Relaxed structures from a DFT study of SiF3 adsorbed on Mo(321) precovered with 16.2 Si per nm²

They can include metastable forms and reference structures, such as a clean host or a free molecule. Learned potentials proposed many of the starting structures, and made any amorphous part.

A slab (F3Mo66Si19), relaxed in rev-vdW-DF2 with the first 30 atoms held:
88
Lattice="9.9571 0 0 -1.9914 11.1768 0 0 0 27.5" pbc="T T F"
Mo 0 0 6
Mo 7.966 1.863 6
Mo 5.974 3.726 6
Mo 3.983 5.588 6
Mo 1.991 7.451 6
Mo 0 9.314 6
Mo 2.987 0.532 6.841
Mo 0.996 2.395 6.841
Mo 8.961 4.258 6.841
Mo 6.97 6.121 6.841
Mo 4.978 7.983 6.841
Mo 2.987 9.846 6.841
Mo 5.974 1.065 7.683
Mo 3.983 2.927 7.683
Mo 1.991 4.79 7.683
Mo 0 6.653 7.683
Mo 7.966 8.516 7.683
Mo 5.974 10.379 7.683
Mo 8.961 1.597 8.525
Mo 6.97 3.46 8.525
Mo 4.978 5.322 8.525
Mo 2.987 7.185 8.525
Mo 0.996 9.048 8.525
Mo -0.996 10.911 8.525
Mo 3.983 0.266 9.366
Mo 1.991 2.129 9.366
Mo 0 3.992 9.366
Mo 7.966 5.854 9.366
Mo 5.974 7.717 9.366
Mo 3.983 9.58 9.366
Mo 6.974 0.799 10.191
Mo 4.976 2.655 10.177
Mo 2.983 4.522 10.191
Mo 1.002 6.392 10.225
Mo -0.99 8.244 10.208
Mo 6.974 10.122 10.208
Mo 7.997 3.175 11.038
Mo 6.022 5.045 11.028
Mo 4.002 6.918 11.032
Mo 0.048 1.317 11.067
Mo 2.019 8.772 11.055
Mo 0.024 10.634 11.051
Mo 3.003 1.821 11.918
Mo 1.004 3.721 11.887
Mo -0.963 5.561 11.918
Mo 7.001 7.439 11.863
Mo 5.004 9.302 11.874
Mo 3.021 11.16 11.885
Mo 3.989 4.242 12.633
Mo 7.982 0.517 12.706
Mo 5.967 2.4 12.663
Mo 0.016 7.968 12.733
Mo 7.968 9.819 12.733
Mo 2.002 6.087 12.778
Mo 4.998 6.61 13.434
Mo 8.979 2.925 13.523
Mo 7.016 4.767 13.59
Mo 3.065 8.476 13.598
Mo 1.072 10.348 13.562
Mo 1.005 1.046 13.678
Mo 2.058 3.479 14.348
Mo 4.012 10.973 14.344
Mo 7.987 7.227 14.352
Mo 5.986 8.962 14.445
Mo 4.021 1.628 14.456
Mo -0.008 5.284 14.587
Si 4.962 4.034 14.924
Si 8.925 0.167 15.003
Si 6.866 2.051 15.007
Si 1.096 7.632 14.97
Si -0.82 9.757 15.039
Si 6.04 6.225 15.745
Si 3.751 7.056 15.683
Si 0.198 2.669 15.839
Si 1.985 10.576 15.9
Si 8.111 3.729 16.054
Si 2.225 5.259 16.148
Si 2.191 1.464 16.263
Si 4.146 9.286 16.299
Si 7.805 8.599 16.561
Si 8.286 6.084 16.69
Si 3.601 3.345 16.767
Si 6.191 10.297 17.005
Si 0.612 6.64 17.096
Si 1.453 10.319 18.182
F -0.084 10.233 18.609
F 2.119 9.017 18.834
F 4.096 0.377 18.958

A slab (F3Mo66Si19), relaxed in rev-vdW-DF2 with the first 30 atoms held:
88
Lattice="9.9571 0 0 -1.9914 11.1768 0 0 0 27.5" pbc="T T F"
Mo 0 0 6
Mo 7.966 1.863 6
Mo 5.974 3.726 6
Mo 3.983 5.588 6
Mo 1.991 7.451 6
Mo 0 9.314 6
Mo 2.987 0.532 6.841
Mo 0.996 2.395 6.841
Mo 8.961 4.258 6.841
Mo 6.97 6.121 6.841
Mo 4.978 7.983 6.841
Mo 2.987 9.846 6.841
Mo 5.974 1.065 7.683
Mo 3.983 2.927 7.683
Mo 1.991 4.79 7.683
Mo 0 6.653 7.683
Mo 7.966 8.516 7.683
Mo 5.974 10.379 7.683
Mo 8.961 1.597 8.525
Mo 6.97 3.46 8.525
Mo 4.978 5.322 8.525
Mo 2.987 7.185 8.525
Mo 0.996 9.048 8.525
Mo -0.996 10.911 8.525
Mo 3.983 0.266 9.366
Mo 1.991 2.129 9.366
Mo 0 3.992 9.366
Mo 7.966 5.854 9.366
Mo 5.974 7.717 9.366
Mo 3.983 9.58 9.366
Mo 6.975 0.799 10.19
Mo 4.975 2.655 10.176
Mo 2.979 4.519 10.189
Mo 1.001 6.39 10.225
Mo -0.99 8.247 10.211
Mo 6.975 10.119 10.205
Mo 7.996 3.185 11.03
Mo 6.024 5.041 11.025
Mo 4 6.914 11.029
Mo 2.024 8.77 11.047
Mo 0.046 1.319 11.067
Mo 0.018 10.642 11.067
Mo 3.001 1.821 11.928
Mo 1.005 3.711 11.899
Mo -0.963 5.564 11.918
Mo 6.998 7.435 11.861
Mo 5.005 9.3 11.869
Mo 3.028 11.168 11.876
Mo 3.987 4.243 12.63
Mo 8.007 0.528 12.692
Mo 5.974 2.393 12.669
Mo 0.013 7.968 12.731
Mo 7.953 9.816 12.745
Mo 1.998 6.087 12.775
Mo 4.996 6.604 13.432
Mo 8.998 2.928 13.525
Mo 1.086 10.34 13.518
Mo 7.028 4.771 13.589
Mo 3.053 8.479 13.586
Mo 1.014 1.019 13.818
Mo 4.043 10.96 14.326
Mo 2.079 3.504 14.358
Mo 7.99 7.239 14.354
Mo 5.956 8.937 14.449
Mo 4.043 1.61 14.459
Mo 0 5.293 14.586
Si 4.976 4.058 14.904
Si 8.865 0.143 15.015
Si 6.885 2.037 15.007
Si 1.09 7.659 14.979
Si -0.793 9.755 15.051
Si 6.044 6.248 15.749
Si 3.742 7.058 15.671
Si 0.193 2.749 15.838
Si 1.995 10.552 15.901
Si 8.081 3.763 16.036
Si 2.21 1.35 16.152
Si 2.234 5.255 16.178
Si 4.002 9.299 16.351
Si 7.773 8.621 16.555
Si 3.663 3.33 16.727
Si 8.303 6.11 16.69
Si 6.093 10.278 16.991
Si 0.632 6.665 17.109
Si 1.903 1.083 18.451
F -1.081 11.054 18.789
F 3.284 0.747 19.177
F 1.293 2.365 19.18

A slab (F3Mo66Si19), relaxed in rev-vdW-DF2 with the first 30 atoms held:
88
Lattice="9.9571 0 0 -1.9914 11.1768 0 0 0 27.5" pbc="T T F"
Mo 0 0 6
Mo 7.966 1.863 6
Mo 5.974 3.726 6
Mo 3.983 5.588 6
Mo 1.991 7.451 6
Mo 0 9.314 6
Mo 2.987 0.532 6.841
Mo 0.996 2.395 6.841
Mo 8.961 4.258 6.841
Mo 6.97 6.121 6.841
Mo 4.978 7.983 6.841
Mo 2.987 9.846 6.841
Mo 5.974 1.065 7.683
Mo 3.983 2.927 7.683
Mo 1.991 4.79 7.683
Mo 0 6.653 7.683
Mo 7.966 8.516 7.683
Mo 5.974 10.379 7.683
Mo 8.961 1.597 8.525
Mo 6.97 3.46 8.525
Mo 4.978 5.322 8.525
Mo 2.987 7.185 8.525
Mo 0.996 9.048 8.525
Mo -0.996 10.911 8.525
Mo 3.983 0.266 9.366
Mo 1.991 2.129 9.366
Mo 0 3.992 9.366
Mo 7.966 5.854 9.366
Mo 5.974 7.717 9.366
Mo 3.983 9.58 9.366
Mo 6.977 0.795 10.185
Mo 4.981 2.663 10.174
Mo 2.977 4.521 10.191
Mo 1.001 6.383 10.223
Mo -0.991 8.245 10.203
Mo 6.973 10.117 10.199
Mo 6.017 5.049 11.042
Mo 4.007 6.912 11.046
Mo 2.029 8.769 11.046
Mo 0.026 10.638 11.045
Mo 0.042 1.329 11.07
Mo 8.001 3.189 11.054
Mo 3.007 1.832 11.905
Mo 1.01 3.7 11.893
Mo -0.976 5.567 11.908
Mo 6.996 7.427 11.875
Mo 4.998 9.276 11.885
Mo 3.028 11.157 11.869
Mo 5.974 2.401 12.644
Mo 3.99 4.245 12.638
Mo 7.981 0.532 12.676
Mo 0.016 7.971 12.712
Mo 7.946 9.823 12.708
Mo 1.996 6.083 12.756
Mo 4.99 6.6 13.525
Mo 1.073 10.344 13.493
Mo 8.97 2.903 13.589
Mo 7.024 4.793 13.633
Mo 3.031 8.457 13.631
Mo 1.044 1.046 13.699
Mo 4.017 10.949 14.331
Mo 4.042 1.601 14.415
Mo 2.089 3.491 14.395
Mo 8.059 7.244 14.379
Mo 5.983 8.96 14.424
Mo 0.08 5.258 14.47
Si 8.927 0.175 14.94
Si 4.981 4.019 14.908
Si 6.819 2.059 14.975
Si 1.039 7.596 15
Si -0.807 9.844 15.03
Si 3.613 6.997 15.73
Si 0.278 2.599 15.834
Si 6.039 6.54 15.9
Si 1.91 10.547 15.896
Si 8.024 5.259 16.172
Si 2.31 1.344 16.329
Si 2.078 5.238 16.307
Si 3.946 9.275 16.312
Si 7.736 8.783 16.566
Si 8.101 2.946 16.742
Si 3.665 3.281 16.703
Si -0.488 7.066 16.805
Si 5.975 10.438 16.909
Si 1.642 5.275 18.63
F 0.316 4.47 19.029
F 1.52 6.754 19.228
F 2.818 4.611 19.483

A slab (F3Mo66Si19), relaxed in rev-vdW-DF2 with the first 30 atoms held:
88
Lattice="9.9571 0 0 -1.9914 11.1768 0 0 0 27.5" pbc="T T F"
Mo 0 0 6
Mo 7.966 1.863 6
Mo 5.974 3.726 6
Mo 3.983 5.588 6
Mo 1.991 7.451 6
Mo 0 9.314 6
Mo 2.987 0.532 6.841
Mo 0.996 2.395 6.841
Mo 8.961 4.258 6.841
Mo 6.97 6.121 6.841
Mo 4.978 7.983 6.841
Mo 2.987 9.846 6.841
Mo 5.974 1.065 7.683
Mo 3.983 2.927 7.683
Mo 1.991 4.79 7.683
Mo 0 6.653 7.683
Mo 7.966 8.516 7.683
Mo 5.974 10.379 7.683
Mo 8.961 1.597 8.525
Mo 6.97 3.46 8.525
Mo 4.978 5.322 8.525
Mo 2.987 7.185 8.525
Mo 0.996 9.048 8.525
Mo -0.996 10.911 8.525
Mo 3.983 0.266 9.366
Mo 1.991 2.129 9.366
Mo 0 3.992 9.366
Mo 7.966 5.854 9.366
Mo 5.974 7.717 9.366
Mo 3.983 9.58 9.366
Mo 6.975 0.799 10.19
Mo 4.975 2.655 10.176
Mo 2.979 4.519 10.188
Mo 1.001 6.391 10.225
Mo -0.99 8.247 10.211
Mo 6.975 10.119 10.205
Mo 7.996 3.185 11.03
Mo 6.024 5.042 11.025
Mo 4 6.914 11.029
Mo 2.024 8.77 11.047
Mo 0.046 1.319 11.067
Mo 0.018 10.642 11.067
Mo 3 1.821 11.928
Mo 1.004 3.712 11.898
Mo -0.963 5.564 11.918
Mo 6.998 7.435 11.861
Mo 5.005 9.3 11.869
Mo 3.028 11.168 11.876
Mo 3.986 4.243 12.63
Mo 8.007 0.528 12.692
Mo 5.973 2.393 12.669
Mo 0.013 7.968 12.731
Mo 7.953 9.816 12.745
Mo 1.998 6.087 12.775
Mo 4.996 6.604 13.431
Mo 8.997 2.928 13.525
Mo 1.086 10.34 13.518
Mo 7.027 4.771 13.589
Mo 3.053 8.479 13.586
Mo 1.013 1.019 13.818
Mo 4.043 10.959 14.326
Mo 2.078 3.505 14.358
Mo 7.99 7.239 14.354
Mo 5.956 8.937 14.45
Mo 4.042 1.61 14.459
Mo -0.001 5.293 14.586
Si 4.975 4.058 14.904
Si 8.864 0.144 15.015
Si 6.884 2.037 15.007
Si 1.09 7.658 14.979
Si -0.794 9.756 15.05
Si 6.043 6.248 15.748
Si 3.741 7.059 15.671
Si 0.192 2.75 15.838
Si 1.996 10.55 15.901
Si 8.079 3.763 16.036
Si 2.209 1.349 16.151
Si 2.232 5.255 16.178
Si 4.004 9.299 16.351
Si 7.774 8.622 16.556
Si 3.66 3.33 16.727
Si 8.302 6.11 16.69
Si 6.095 10.278 16.993
Si 0.631 6.666 17.109
Si 1.899 1.085 18.449
F -1.084 11.055 18.786
F 3.278 0.751 19.178
F 1.285 2.367 19.175

A slab (F3Mo66Si19), relaxed in rev-vdW-DF2 with the first 30 atoms held:
88
Lattice="9.9571 0 0 -1.9914 11.1768 0 0 0 27.5" pbc="T T F"
Mo 0 0 6
Mo 7.966 1.863 6
Mo 5.974 3.726 6
Mo 3.983 5.588 6
Mo 1.991 7.451 6
Mo 0 9.314 6
Mo 2.987 0.532 6.841
Mo 0.996 2.395 6.841
Mo 8.961 4.258 6.841
Mo 6.97 6.121 6.841
Mo 4.978 7.983 6.841
Mo 2.987 9.846 6.841
Mo 5.974 1.065 7.683
Mo 3.983 2.927 7.683
Mo 1.991 4.79 7.683
Mo 0 6.653 7.683
Mo 7.966 8.516 7.683
Mo 5.974 10.379 7.683
Mo 8.961 1.597 8.525
Mo 6.97 3.46 8.525
Mo 4.978 5.322 8.525
Mo 2.987 7.185 8.525
Mo 0.996 9.048 8.525
Mo -0.996 10.911 8.525
Mo 3.983 0.266 9.366
Mo 1.991 2.129 9.366
Mo 0 3.992 9.366
Mo 7.966 5.854 9.366
Mo 5.974 7.717 9.366
Mo 3.983 9.58 9.366
Mo 6.966 0.804 10.175
Mo 4.976 2.663 10.177
Mo 2.992 4.53 10.196
Mo 1.014 6.39 10.23
Mo -0.99 8.242 10.203
Mo 6.97 10.107 10.18
Mo 0.043 1.318 11.029
Mo 7.996 3.184 11.039
Mo 0.028 10.626 11.041
Mo 6.018 5.044 11.065
Mo 4.013 6.909 11.075
Mo 2.03 8.769 11.055
Mo 3.008 1.838 11.9
Mo 1.009 3.713 11.874
Mo -0.962 5.559 11.905
Mo 7 7.43 11.889
Mo 4.996 9.289 11.883
Mo 3.002 11.165 11.897
Mo 7.977 0.521 12.608
Mo 5.956 2.387 12.674
Mo 3.99 4.244 12.682
Mo 0.032 7.957 12.696
Mo 7.954 9.826 12.702
Mo 2.034 6.096 12.782
Mo 8.989 2.881 13.544
Mo 1.037 10.365 13.544
Mo 1.021 1.034 13.595
Mo 7.055 4.751 13.604
Mo 5.054 6.6 13.572
Mo 3.02 8.532 13.64
Mo 1.987 3.483 14.332
Mo 8.02 7.246 14.351
Mo 5.964 8.993 14.42
Mo 4.12 11.015 14.383
Mo 3.942 1.586 14.466
Mo -0.016 5.262 14.482
Si 8.891 0.269 14.887
Si 5.011 4.098 14.987
Si 0.997 7.658 14.982
Si -1.001 9.56 15.018
Si 6.724 2.204 15.058
Si 3.546 6.92 15.591
Si 0.476 2.272 15.925
Si 2.175 10.461 15.865
Si 2.056 0.302 16.045
Si 8.379 3.392 16.117
Si 6.041 6.716 16.051
Si 2.014 5.207 16.212
Si 3.43 3.147 16.437
Si 8.183 5.679 16.423
Si 4.044 9.144 16.355
Si 7.372 8.661 16.717
Si 5.874 10.612 16.844
Si 0.316 6.628 17.052
Si 3.793 2.827 18.704
F 4.711 1.544 18.935
F 4.548 4.064 19.363
F 2.442 2.604 19.517
